Relaxed structures: Pn-3m Cu2O(111) on P-3m1 HfS2(0001)

1 cell of Cu2O(111) on 3 of HfS2(0001), with [1-10] along [1-100]; the film is strained by +4.9% and +4.9% in the plane and −7.8% along its normal. The learned potential PET-MAD placed the film on the substrate, for up to three pairs of terminations. DFT then relaxed up to 6 Å on each side of the interface, with the rest of the substrate held and the rest of the film rigid, and the same atoms of each slab alone.

The strained slab of Pn-3m Cu2O(111) alone (36 Cu and 18 O atoms), relaxed in r2SCAN+rVV10:
54
Lattice="0 6.287 0 -5.4447 -3.1435 0 0 0 32" pbc="T T F"
O -2.885 -0.733 6.598
Cu -1.119 5.621 7.05
Cu -3.768 0.799 7.079
Cu -3.826 4.058 7.05
O -4.706 2.421 7.311
Cu -0.65 1.68 7.505
O -1.336 2.873 8.819
Cu -4.851 2.671 9.167
Cu -2.233 4.426 9.281
Cu -4.988 -0.204 9.366
Cu -2.292 1.354 9.367
O -3.147 -0.279 9.684
O -4.975 2.881 11.009
Cu -3.155 -0.266 11.493
Cu -0.434 1.306 11.492
Cu -3.157 2.878 11.492
Cu -0.435 4.449 11.492
O -1.342 2.878 11.92
O -3.157 -0.266 13.323
Cu -4.065 -1.838 13.748
Cu -1.342 -0.265 13.749
Cu -4.064 1.306 13.749
Cu -1.341 2.877 13.749
O -4.972 2.878 14.177
O -1.342 2.877 15.58
Cu -4.972 -0.265 16.006
Cu -2.25 1.305 16.005
Cu -4.97 2.877 16.006
Cu -2.249 4.45 16.006
O -3.157 -0.266 16.433
O -4.972 2.877 17.837
Cu -3.155 -0.266 18.263
Cu -0.434 1.306 18.263
Cu -3.157 2.878 18.262
Cu -0.435 4.449 18.262
O -1.342 2.878 18.69
O -3.157 -0.266 20.093
Cu -4.065 -1.838 20.519
Cu -1.342 -0.265 20.519
Cu -4.064 1.306 20.52
Cu -1.341 2.877 20.52
O -4.972 2.878 20.947
O -1.36 2.873 22.322
Cu -2.208 4.508 22.637
Cu -4.971 -0.201 22.651
Cu -2.265 1.294 22.759
Cu -5.117 2.652 22.789
O -3.175 -0.262 23.159
Cu -3.81 -1.429 24.535
O -5.26 2.439 24.648
Cu -0.678 0.947 24.907
Cu -3.401 2.493 24.923
Cu -0.76 3.985 24.917
O -1.631 2.44 25.36
